Relaxed structures from a DFT study of Y on W's site beside a vacancy of S in free-standing monolayer 2H-WS2

They can include metastable forms and reference structures, such as a clean host or a free molecule. Learned potentials proposed many of the starting structures, and made any amorphous part.

A slab (S71W35Y, charge -1), relaxed in HSE06:
107
Lattice="18.9535 0 0 -9.4768 16.4142 0 0 0 19" pbc="T T F"
S 0 1.997 7.796
S -1.622 4.683 7.847
S 1.621 4.684 7.847
S 3.162 1.797 7.945
S 15.792 1.797 7.945
S 0 7.379 7.928
S 6.323 1.83 7.995
S 9.477 1.833 8.011
S 12.63 1.83 7.995
S 4.754 4.564 7.98
S 7.902 4.564 8.015
S 11.052 4.564 8.015
S 14.199 4.564 7.98
S -3.181 7.334 7.97
S 3.181 7.334 7.97
S 6.328 7.299 8.014
S 9.477 7.295 8.028
S 12.625 7.299 8.014
S -4.739 10.031 8.01
S 4.739 10.031 8.01
S 7.901 10.027 8.04
S 11.052 10.027 8.04
S -1.584 10.059 7.983
S 1.583 10.059 7.983
S -6.3 12.733 8.036
S 6.3 12.733 8.036
S -3.146 12.76 8.005
S 0 12.775 7.996
S 3.146 12.76 8.005
S -7.792 15.429 8.03
S 7.792 15.429 8.03
S -4.67 15.469 7.994
S -1.562 15.502 8
S 1.562 15.502 8
S 4.671 15.47 7.994
S 9.477 12.762 8.063
W -1.527 2.891 9.346
W 1.527 2.892 9.345
W 0 5.523 9.434
W 4.71 2.737 9.523
W 14.244 2.736 9.524
W -3.155 5.498 9.508
W 3.155 5.498 9.508
W -1.581 8.228 9.521
W 1.581 8.228 9.521
W 0 10.95 9.549
W -6.238 16.368 9.543
W 6.238 16.368 9.543
W 6.346 0.003 9.556
W 9.477 0.005 9.564
W 12.608 0.003 9.556
W 7.891 2.738 9.567
W 11.063 2.738 9.567
W 6.31 5.47 9.562
W 9.477 5.469 9.579
W 12.643 5.47 9.562
W -4.735 8.209 9.562
W 4.734 8.209 9.562
W 7.896 8.199 9.588
W 11.057 8.199 9.588
W -6.298 10.919 9.589
W -3.15 10.94 9.564
W 3.15 10.94 9.563
W 6.297 10.919 9.589
W 9.477 10.936 9.606
W -7.863 13.628 9.613
W 7.864 13.628 9.613
W -4.704 13.663 9.576
W -1.569 13.677 9.563
W 1.57 13.677 9.563
W 4.704 13.663 9.575
Y 0 0.141 9.697
S 2.994 1.856 10.994
S 15.96 1.856 10.995
S -1.514 4.568 11.015
S 1.514 4.568 11.015
S 6.282 1.836 11.107
S 9.477 1.829 11.124
S 12.672 1.835 11.107
S 4.701 4.552 11.089
S 7.885 4.557 11.128
S 11.069 4.557 11.128
S 14.252 4.552 11.089
S -3.137 7.291 11.093
S 0 7.293 11.052
S 3.136 7.291 11.093
S 6.302 7.284 11.13
S 9.477 7.284 11.145
S 12.652 7.284 11.13
S -4.713 10.013 11.135
S -1.568 10.023 11.107
S 1.568 10.023 11.107
S 4.713 10.013 11.135
S 6.268 12.726 11.15
S -3.133 12.756 11.131
S 0 12.761 11.121
S 3.133 12.756 11.131
S -4.672 15.5 11.122
S -1.567 15.505 11.122
S 1.567 15.505 11.122
S 4.673 15.5 11.122
S 7.887 10.015 11.152
S 11.067 10.015 11.152
S -6.268 12.726 11.15
S 9.477 12.756 11.164
S -7.701 15.43 11.204
S 7.702 15.43 11.204

A slab (S71W35Y, charge -2, net moment 1 μB), relaxed in r2SCAN+rVV10:
107
Lattice="19.0199 0 0 -9.5099 16.4717 0 0 0 19" pbc="T T F"
S -0.001 2.011 7.798
S -1.623 4.673 7.893
S 1.622 4.672 7.893
S 3.182 1.824 7.959
S 6.348 1.837 8.021
S 9.511 1.839 8.04
S 12.672 1.837 8.023
S 15.838 1.823 7.962
S 4.768 4.585 8.01
S 7.929 4.58 8.042
S 11.092 4.58 8.043
S 14.252 4.584 8.012
S 6.347 7.326 8.041
S 12.673 7.325 8.042
S -3.185 7.351 8.003
S 0 7.388 7.965
S 3.185 7.351 8.002
S -4.748 10.061 8.036
S -1.586 10.088 8.013
S 1.586 10.088 8.013
S 4.748 10.062 8.036
S -6.304 12.769 8.043
S -3.152 12.804 8.029
S 0 12.816 8.025
S 3.152 12.805 8.03
S 6.303 12.769 8.044
S -7.806 15.465 8.004
S -4.695 15.534 8.013
S 4.694 15.533 8.016
S 7.804 15.465 8.007
S -1.567 15.555 8.026
S 1.568 15.555 8.027
S 9.51 7.322 8.054
S 7.927 10.064 8.058
S 11.093 10.064 8.058
S 9.51 12.816 8.075
W -1.536 2.859 9.393
W 1.537 2.859 9.393
W -3.161 5.513 9.547
W 0 5.527 9.478
W 3.161 5.513 9.546
W 6.365 0 9.583
W 9.51 0.002 9.596
W 12.654 0 9.585
Y 0.001 0.133 9.625
W 4.73 2.748 9.554
W 7.918 2.748 9.598
W 11.102 2.748 9.6
W 14.291 2.747 9.557
W 6.334 5.492 9.593
W 9.51 5.49 9.61
W 12.687 5.491 9.595
W -4.746 8.235 9.595
W 4.746 8.235 9.594
W 7.923 8.233 9.615
W 11.098 8.233 9.615
W -1.585 8.251 9.559
W 1.585 8.251 9.559
W -6.317 10.959 9.612
W -3.158 10.979 9.594
W 0 10.986 9.583
W 3.158 10.979 9.595
W 6.317 10.959 9.613
W 9.51 10.983 9.623
W -7.866 13.683 9.613
W -4.722 13.713 9.596
W -1.575 13.726 9.593
W 1.574 13.726 9.594
W 4.721 13.713 9.598
W 7.865 13.683 9.615
W -6.277 16.458 9.555
W 6.276 16.456 9.557
S 3.024 1.866 11.037
S 15.998 1.865 11.039
S 6.305 1.838 11.141
S 12.714 1.838 11.143
S -1.521 4.561 11.056
S 1.522 4.562 11.055
S 4.721 4.569 11.126
S 14.299 4.569 11.128
S -3.146 7.312 11.135
S 0 7.31 11.096
S 3.146 7.312 11.134
S -1.574 10.057 11.146
S 1.574 10.057 11.146
S -4.712 15.564 11.142
S 4.711 15.563 11.145
S 9.51 1.835 11.16
S 7.913 4.574 11.163
S 11.106 4.574 11.164
S 6.325 7.313 11.164
S 9.51 7.316 11.176
S 12.695 7.313 11.165
S 4.729 10.05 11.167
S -4.729 10.051 11.167
S 7.918 10.061 11.179
S 11.102 10.062 11.179
S -6.289 12.777 11.173
S -3.148 12.805 11.162
S -0.001 12.807 11.157
S 3.147 12.805 11.163
S 6.289 12.776 11.175
S 9.51 12.827 11.164
S -7.76 15.495 11.201
S 7.76 15.494 11.202
S -1.577 15.559 11.157
S 1.576 15.558 11.158

A slab (S71W35Y, charge -2, net moment 1 μB), relaxed in HSE06:
107
Lattice="18.9535 0 0 -9.4768 16.4142 0 0 0 19" pbc="T T F"
S 0 2.008 7.805
S -1.619 4.656 7.901
S 1.619 4.656 7.901
S 3.172 1.82 7.968
S 6.327 1.831 8.029
S 9.477 1.833 8.046
S 12.626 1.831 8.028
S 15.782 1.819 7.967
S 4.753 4.57 8.019
S 14.201 4.57 8.019
S -3.174 7.325 8.01
S 3.174 7.325 8.01
S 6.325 7.3 8.05
S 12.629 7.3 8.05
S 0 7.363 7.971
S -4.731 10.025 8.044
S 4.731 10.025 8.044
S -1.581 10.052 8.02
S 1.58 10.052 8.02
S -6.281 12.723 8.05
S 6.281 12.723 8.05
S -3.141 12.759 8.036
S 0 12.771 8.031
S 3.141 12.759 8.035
S -7.77 15.405 8.004
S 7.77 15.405 8.005
S -4.676 15.48 8.02
S -1.562 15.501 8.032
S 1.561 15.501 8.032
S 4.676 15.479 8.02
S 7.901 4.565 8.05
S 11.052 4.565 8.05
S 9.477 7.297 8.063
S 7.899 10.027 8.066
S 11.054 10.027 8.066
S 9.477 12.768 8.08
W -1.53 2.849 9.395
W 1.53 2.848 9.395
W 0 5.509 9.479
W 6.344 0 9.586
W 9.477 0.002 9.598
W 12.609 0 9.585
Y 0.001 0.119 9.614
W 4.715 2.74 9.557
W 7.891 2.739 9.601
W 11.062 2.739 9.601
W 14.238 2.74 9.557
W -3.15 5.494 9.55
W 3.15 5.494 9.55
W 6.312 5.473 9.598
W 9.477 5.471 9.614
W 12.641 5.473 9.598
W -4.73 8.206 9.598
W -1.579 8.222 9.562
W 1.579 8.222 9.562
W 4.73 8.206 9.598
W 7.895 8.204 9.619
W 11.058 8.204 9.619
W -6.294 10.92 9.615
W -3.147 10.94 9.597
W 0 10.947 9.586
W 3.146 10.94 9.597
W 6.294 10.92 9.615
W 9.477 10.942 9.625
W -7.839 13.633 9.614
W 7.838 13.633 9.614
W -4.705 13.665 9.598
W -1.569 13.678 9.595
W 1.569 13.678 9.595
W 4.705 13.664 9.598
W -6.253 16.402 9.556
W 6.253 16.401 9.555
S 3.017 1.861 11.035
S 15.937 1.86 11.034
S 6.285 1.832 11.139
S 12.669 1.832 11.139
S -1.514 4.546 11.054
S 1.514 4.546 11.054
S 4.705 4.553 11.127
S 14.249 4.553 11.126
S -3.135 7.287 11.133
S 0 7.283 11.094
S 3.134 7.287 11.133
S -1.568 10.022 11.143
S 1.568 10.022 11.143
S -4.696 15.51 11.139
S 4.696 15.509 11.139
S 9.477 1.828 11.157
S 7.886 4.558 11.163
S 11.068 4.558 11.162
S 6.303 7.288 11.164
S 9.477 7.29 11.176
S 12.65 7.288 11.164
S -4.713 10.015 11.166
S 4.712 10.016 11.166
S 7.89 10.026 11.177
S 11.064 10.026 11.177
S -6.268 12.733 11.17
S 6.268 12.733 11.17
S -3.137 12.761 11.16
S 0 12.762 11.154
S 3.137 12.761 11.16
S 9.477 12.782 11.16
S -7.73 15.44 11.195
S 7.73 15.44 11.194
S -1.571 15.504 11.155
S 1.571 15.504 11.155

A slab (S71W35Y, charge +1), relaxed in r2SCAN+rVV10:
107
Lattice="19.0199 0 0 -9.5099 16.4717 0 0 0 19" pbc="T T F"
S 0 1.946 7.805
S -1.629 4.685 7.785
S 1.628 4.685 7.785
S 3.187 1.803 7.895
S 6.347 1.838 7.948
S 12.673 1.838 7.948
S 15.833 1.803 7.895
S 4.78 4.576 7.923
S 14.239 4.576 7.923
S -3.194 7.354 7.906
S 0 7.389 7.869
S 3.194 7.354 7.905
S -1.589 10.092 7.919
S 1.589 10.092 7.919
S 0 12.822 7.939
S -1.569 15.561 7.949
S 1.569 15.561 7.949
S 9.51 1.842 7.959
S 7.932 4.579 7.958
S 11.087 4.579 7.958
S 6.355 7.325 7.95
S 9.51 7.324 7.971
S 12.665 7.325 7.95
S -4.757 10.066 7.954
S 4.757 10.066 7.954
S 7.938 10.072 7.986
S 11.082 10.072 7.986
S -6.306 12.779 7.987
S -3.157 12.809 7.954
S 3.157 12.81 7.954
S 6.306 12.779 7.987
S -4.698 15.532 7.959
S 4.699 15.532 7.959
S 9.51 12.856 8.055
S -7.868 15.51 8.082
S 7.868 15.51 8.082
W -1.566 2.893 9.297
W 1.565 2.893 9.297
W 0 5.52 9.382
W 6.371 0.006 9.518
W 9.51 0.008 9.519
W 12.649 0.006 9.518
W 4.73 2.748 9.484
W 14.289 2.748 9.484
W 7.92 2.75 9.522
W 11.099 2.75 9.522
W -3.171 5.512 9.452
W 3.171 5.512 9.452
W 6.338 5.494 9.509
W 9.51 5.491 9.528
W 12.681 5.494 9.509
W 4.754 8.232 9.504
W 7.922 8.232 9.535
W 11.098 8.232 9.535
W 14.265 8.232 9.504
W -1.589 8.252 9.462
W 1.588 8.252 9.462
W -3.157 10.976 9.51
W 0 10.985 9.493
W 3.157 10.976 9.51
W 6.326 10.953 9.542
W 12.694 10.952 9.542
W -4.717 13.71 9.54
W -1.573 13.728 9.514
W 1.573 13.728 9.514
W 4.717 13.71 9.54
W -6.251 16.441 9.532
W 6.252 16.441 9.532
W 9.51 10.988 9.568
W -7.821 13.676 9.6
W 7.821 13.677 9.599
Y 0.001 0.233 9.865
S 3.007 1.872 10.983
S 16.013 1.872 10.983
S -1.532 4.583 10.961
S 1.531 4.583 10.961
S 4.724 4.577 11.044
S 14.296 4.577 11.044
S -3.149 7.314 11.04
S 0 7.31 10.996
S 3.149 7.314 11.04
S 6.311 1.847 11.072
S 9.51 1.84 11.086
S 12.709 1.847 11.072
S 7.915 4.578 11.085
S 11.105 4.578 11.085
S 6.325 7.311 11.083
S 9.51 7.313 11.096
S 12.695 7.311 11.083
S -4.724 10.038 11.084
S 4.724 10.038 11.084
S 7.917 10.049 11.113
S 11.103 10.049 11.113
S -1.571 10.05 11.056
S 1.571 10.05 11.056
S -6.251 12.74 11.131
S 6.251 12.74 11.131
S -3.132 12.794 11.089
S 0 12.801 11.075
S 3.132 12.794 11.089
S 9.51 12.824 11.127
S -4.672 15.554 11.1
S -1.567 15.559 11.084
S 1.567 15.559 11.084
S 4.672 15.554 11.1
S -7.694 15.444 11.215
S 7.695 15.444 11.215

A slab (S71W35Y, charge +1), relaxed in rev-vdW-DF2:
107
Lattice="19.0394 0 0 -9.5197 16.4886 0 0 0 19" pbc="T T F"
S 1.621 4.755 7.729
S 0.002 1.949 7.793
S -1.639 4.69 7.77
S -0.002 7.427 7.842
S 3.149 1.757 7.877
S 6.331 1.84 7.936
S 12.681 1.837 7.944
S 15.858 1.815 7.895
S 4.772 4.563 7.91
S 14.249 4.577 7.916
S 12.668 7.33 7.94
S -3.202 7.365 7.887
S 3.205 7.382 7.893
S -4.763 10.072 7.936
S -1.587 10.112 7.903
S 1.605 10.122 7.911
S -3.154 12.817 7.941
S 0.014 12.843 7.93
S -4.684 15.515 7.927
S -1.565 15.578 7.94
S 1.587 15.582 7.949
S 9.511 1.843 7.953
S 7.927 4.579 7.955
S 11.089 4.581 7.951
S 6.357 7.332 7.952
S 9.51 7.326 7.968
S 4.778 10.095 7.958
S 7.939 10.081 7.996
S 11.086 10.076 7.987
S -6.334 12.792 7.995
S 3.184 12.838 7.958
S 6.356 12.823 8.025
S 4.747 15.565 7.985
S 9.524 12.845 8.064
S -7.884 15.529 8.116
S 7.956 15.571 8.144
W 1.51 2.966 9.225
W -1.578 2.903 9.315
W -3.176 5.523 9.449
W 3.162 5.523 9.441
W -0.011 5.554 9.362
W 6.365 0.002 9.514
W 9.523 0.01 9.525
W 12.674 0.017 9.533
W 4.688 2.726 9.47
W 7.911 2.746 9.527
W 14.297 2.749 9.496
W 11.104 2.753 9.529
W 6.325 5.489 9.516
W 9.509 5.491 9.536
W 12.689 5.498 9.511
W 4.76 8.25 9.516
W 11.103 8.232 9.543
W 14.277 8.238 9.501
W -1.592 8.268 9.455
W 1.591 8.273 9.457
W -6.324 10.951 9.546
W -3.16 10.983 9.508
W 0.005 11.003 9.494
W 3.173 11.001 9.524
W -4.715 13.712 9.544
W -1.568 13.74 9.515
W 1.587 13.748 9.525
W -6.225 16.387 9.522
W 7.927 8.234 9.552
W 6.34 10.973 9.569
W 9.515 10.984 9.593
W -7.869 13.658 9.641
W 4.737 13.738 9.569
W 7.901 13.723 9.647
W 6.314 16.481 9.571
Y 0.082 0.282 9.985
S 2.852 1.828 10.94
S 16.016 1.922 11.013
S -1.525 4.611 10.975
S 1.513 4.607 10.954
S 4.694 4.557 11.047
S -3.152 7.325 11.048
S -0.004 7.332 11.001
S 3.145 7.322 11.05
S 6.279 1.844 11.079
S 9.508 1.84 11.104
S 12.713 1.855 11.099
S 7.906 4.575 11.103
S 11.11 4.583 11.103
S 14.307 4.59 11.058
S 6.321 7.309 11.106
S 9.516 7.311 11.122
S 12.707 7.315 11.099
S -4.722 10.039 11.1
S 11.124 10.044 11.135
S -1.571 10.063 11.066
S 1.576 10.068 11.071
S 4.732 10.056 11.116
S -3.126 12.797 11.103
S 0.006 12.817 11.092
S 3.143 12.816 11.122
S -4.656 15.545 11.125
S -1.571 15.576 11.095
S 1.575 15.58 11.106
S 4.698 15.588 11.13
S 7.92 10.046 11.15
S -6.249 12.73 11.151
S 6.287 12.778 11.166
S 9.534 12.792 11.195
S -7.661 15.411 11.261
S 7.744 15.508 11.271

A slab (S71W35Y, net moment 1 μB), relaxed in rev-vdW-DF2:
107
Lattice="19.0394 0 0 -9.5197 16.4886 0 0 0 19" pbc="T T F"
S 0 2.006 7.779
S -1.628 4.711 7.815
S 1.628 4.712 7.815
S 3.172 1.806 7.917
S 15.867 1.807 7.917
S -3.197 7.367 7.942
S 0 7.413 7.901
S 3.197 7.367 7.942
S 6.35 1.838 7.969
S 9.52 1.842 7.985
S 12.689 1.838 7.97
S 4.777 4.58 7.954
S 7.938 4.583 7.987
S 11.102 4.583 7.988
S 14.262 4.58 7.955
S 6.359 7.333 7.986
S 9.52 7.328 8.002
S 12.68 7.332 7.986
S -4.761 10.075 7.985
S -1.591 10.106 7.955
S 1.592 10.106 7.955
S 4.761 10.076 7.985
S 7.94 10.075 8.017
S 11.099 10.075 8.017
S -6.323 12.789 8.018
S -3.16 12.82 7.981
S 0 12.834 7.97
S 3.16 12.82 7.981
S 6.323 12.789 8.019
S -4.701 15.541 7.974
S 4.701 15.541 7.976
S -1.571 15.574 7.975
S 1.572 15.574 7.975
S 9.52 12.835 8.06
S -7.864 15.512 8.065
S 7.864 15.513 8.066
W -1.546 2.913 9.331
W 1.545 2.913 9.331
W 0 5.544 9.424
W 6.371 0.006 9.55
W 4.728 2.743 9.516
W 14.311 2.743 9.517
W -3.169 5.522 9.498
W 3.169 5.522 9.498
W -1.59 8.266 9.511
W 1.59 8.266 9.511
W 0 10.999 9.54
W -6.271 16.444 9.548
W 6.272 16.445 9.55
W 9.52 0.006 9.556
W 12.668 0.006 9.55
W 7.925 2.75 9.558
W 11.114 2.75 9.559
W 6.34 5.496 9.552
W 9.52 5.493 9.57
W 12.7 5.496 9.552
W -4.758 8.242 9.553
W 4.758 8.243 9.552
W 7.932 8.236 9.58
W 11.107 8.236 9.58
W -6.328 10.962 9.585
W -3.164 10.99 9.556
W 3.164 10.99 9.556
W 6.328 10.963 9.585
W 9.52 10.989 9.606
W -7.876 13.691 9.625
W -4.723 13.724 9.574
W -1.576 13.741 9.555
W 1.576 13.741 9.555
W 4.723 13.725 9.575
W 7.877 13.692 9.625
Y 0.001 0.222 9.777
S 2.99 1.877 11.008
S 16.048 1.878 11.009
S -1.522 4.593 11.021
S 1.523 4.593 11.021
S 6.31 1.845 11.119
S 9.519 1.839 11.134
S 12.729 1.845 11.12
S 4.723 4.572 11.095
S 7.92 4.577 11.136
S 11.119 4.577 11.136
S 14.316 4.572 11.096
S -3.152 7.322 11.101
S 0 7.326 11.058
S 3.152 7.322 11.1
S 6.331 7.315 11.14
S 12.708 7.315 11.14
S -4.731 10.053 11.145
S -1.575 10.067 11.115
S 1.575 10.067 11.115
S 4.731 10.053 11.145
S -3.141 12.812 11.143
S 0 12.819 11.13
S 3.141 12.812 11.144
S -4.69 15.57 11.14
S -1.574 15.577 11.132
S 1.574 15.577 11.133
S 4.69 15.571 11.14
S 9.52 7.315 11.154
S 7.922 10.057 11.167
S 11.117 10.057 11.166
S -6.279 12.769 11.17
S 6.279 12.769 11.17
S 9.52 12.817 11.183
S -7.735 15.488 11.221
S 7.736 15.489 11.221

A slab (S71W35Y, charge -1), relaxed in rev-vdW-DF2:
107
Lattice="19.0394 0 0 -9.5197 16.4886 0 0 0 19" pbc="T T F"
S 0 2.035 7.799
S 3.195 1.824 7.94
S 15.845 1.824 7.94
S -1.631 4.697 7.877
S 1.632 4.697 7.877
S 6.361 1.839 8.005
S 9.52 1.842 8.025
S 12.679 1.839 8.004
S 4.778 4.592 7.998
S 7.939 4.588 8.03
S 11.101 4.588 8.03
S 14.261 4.592 7.997
S 6.356 7.336 8.033
S 9.52 7.333 8.047
S 12.683 7.336 8.032
S -3.192 7.363 7.992
S 0 7.402 7.954
S 3.192 7.363 7.992
S -4.754 10.07 8.029
S -1.588 10.098 8.004
S 1.588 10.098 8.004
S 4.753 10.07 8.029
S -6.304 12.775 8.04
S -3.152 12.814 8.019
S 0 12.827 8.013
S 3.152 12.813 8.019
S 6.304 12.775 8.039
S -7.82 15.481 8.035
S -4.687 15.544 8.003
S 4.687 15.544 8.002
S 7.82 15.481 8.035
S -1.565 15.569 8.011
S 1.565 15.569 8.011
S 7.937 10.075 8.054
S 11.102 10.075 8.054
S 9.52 12.832 8.077
W -1.553 2.873 9.378
W 1.553 2.873 9.378
W -3.17 5.522 9.548
W 0 5.535 9.476
W 3.17 5.522 9.548
W 6.381 0.003 9.582
W 9.52 0.003 9.594
W 12.659 0.003 9.582
Y 0 0.172 9.647
W 4.741 2.749 9.551
W 14.299 2.749 9.551
W 7.928 2.752 9.598
W 11.112 2.752 9.598
W 6.343 5.499 9.596
W 9.52 5.497 9.613
W 12.697 5.498 9.596
W -4.754 8.243 9.6
W 4.754 8.243 9.6
W 7.931 8.242 9.622
W 11.108 8.242 9.622
W -1.587 8.259 9.563
W 1.587 8.259 9.563
W -6.323 10.965 9.621
W -3.16 10.989 9.6
W 0 10.996 9.587
W 3.16 10.989 9.6
W 6.323 10.964 9.621
W 9.52 10.996 9.634
W -7.861 13.695 9.626
W -4.719 13.724 9.602
W -1.575 13.739 9.595
W 1.575 13.739 9.595
W 4.719 13.724 9.601
W 7.861 13.696 9.626
W -6.272 16.469 9.557
W 6.272 16.469 9.556
S 3.027 1.874 11.044
S 16.012 1.874 11.044
S -1.526 4.568 11.062
S 1.526 4.568 11.063
S 4.729 4.571 11.14
S 14.31 4.571 11.139
S 0 7.315 11.111
S 6.316 1.842 11.154
S 9.52 1.838 11.171
S 12.724 1.842 11.154
S 7.923 4.578 11.178
S 11.117 4.578 11.178
S -3.151 7.319 11.152
S 3.151 7.319 11.152
S 6.333 7.319 11.184
S 9.52 7.321 11.195
S 12.707 7.319 11.183
S -4.731 10.057 11.188
S -1.575 10.066 11.163
S 1.574 10.066 11.163
S 4.731 10.057 11.188
S 7.926 10.07 11.201
S 11.114 10.07 11.201
S -6.283 12.783 11.195
S -3.145 12.817 11.18
S 0 12.819 11.172
S 3.145 12.817 11.18
S 6.283 12.783 11.195
S 9.52 12.844 11.188
S -7.757 15.514 11.196
S 7.757 15.514 11.196
S -4.701 15.579 11.156
S -1.574 15.575 11.171
S 1.574 15.575 11.171
S 4.701 15.579 11.156

A slab (S71W35Y, charge -2, net moment 1 μB), relaxed in rev-vdW-DF2:
107
Lattice="19.0394 0 0 -9.5197 16.4886 0 0 0 19" pbc="T T F"
S -0.001 2.01 7.786
S 3.185 1.826 7.948
S -1.624 4.677 7.882
S 1.624 4.676 7.882
S 6.355 1.838 8.008
S 9.52 1.84 8.027
S 12.685 1.838 8.011
S 15.855 1.824 7.951
S 4.773 4.589 7.998
S 7.937 4.585 8.03
S 11.103 4.585 8.032
S 14.267 4.588 8
S 6.353 7.334 8.03
S 9.52 7.33 8.044
S 12.687 7.333 8.031
S -3.188 7.358 7.991
S 0 7.395 7.953
S 3.188 7.359 7.99
S -4.753 10.072 8.024
S -1.588 10.098 8.001
S 1.588 10.098 8.001
S 4.753 10.073 8.024
S 7.935 10.075 8.047
S 11.104 10.075 8.047
S -6.313 12.784 8.031
S -3.156 12.817 8.016
S 0 12.829 8.012
S 3.157 12.817 8.017
S 6.312 12.784 8.032
S -7.821 15.484 7.994
S -4.701 15.549 8
S 4.7 15.548 8.003
S 7.819 15.484 7.997
S -1.569 15.57 8.012
S 1.57 15.57 8.014
S 9.519 12.828 8.064
W -1.537 2.859 9.394
W 1.538 2.858 9.394
W -3.163 5.519 9.548
W 0 5.532 9.479
W 3.163 5.519 9.547
W 6.371 -0.001 9.583
W 9.52 0.001 9.596
W 12.668 -0.001 9.585
Y 0.001 0.134 9.627
W 4.736 2.75 9.555
W 7.927 2.75 9.599
W 11.113 2.75 9.6
W 14.304 2.749 9.557
W 6.339 5.497 9.594
W 9.52 5.495 9.611
W 12.7 5.497 9.596
W -4.751 8.244 9.596
W 4.751 8.244 9.595
W 7.93 8.242 9.617
W 11.11 8.242 9.617
W -1.586 8.259 9.56
W 1.586 8.259 9.56
W -6.323 10.971 9.613
W -3.161 10.99 9.595
W 0 10.997 9.584
W 3.161 10.99 9.595
W 6.323 10.971 9.614
W 9.52 10.994 9.625
W -7.876 13.699 9.615
W -4.728 13.727 9.597
W -1.577 13.739 9.593
W 1.576 13.739 9.594
W 4.727 13.727 9.599
W 7.876 13.699 9.616
W -6.285 16.474 9.555
W 6.284 16.472 9.557
S 3.027 1.867 11.05
S 16.014 1.867 11.052
S -1.522 4.565 11.07
S 1.523 4.565 11.069
S 4.725 4.573 11.139
S 14.314 4.573 11.141
S -3.149 7.32 11.149
S 0 7.317 11.11
S 3.149 7.319 11.148
S 6.312 1.839 11.154
S 9.519 1.835 11.172
S 12.728 1.839 11.156
S 7.921 4.578 11.176
S 11.118 4.578 11.177
S 6.331 7.32 11.178
S 9.52 7.323 11.19
S 12.709 7.321 11.179
S -4.734 10.062 11.181
S -1.575 10.068 11.159
S 1.575 10.067 11.159
S 4.734 10.061 11.181
S 7.926 10.072 11.193
S 11.114 10.072 11.193
S -6.297 12.792 11.187
S -3.152 12.819 11.175
S -0.001 12.819 11.169
S 3.151 12.818 11.176
S 6.297 12.791 11.189
S 9.52 12.84 11.179
S -7.771 15.514 11.213
S 7.772 15.513 11.214
S -4.718 15.579 11.155
S -1.579 15.574 11.169
S 1.578 15.574 11.171
S 4.717 15.578 11.158
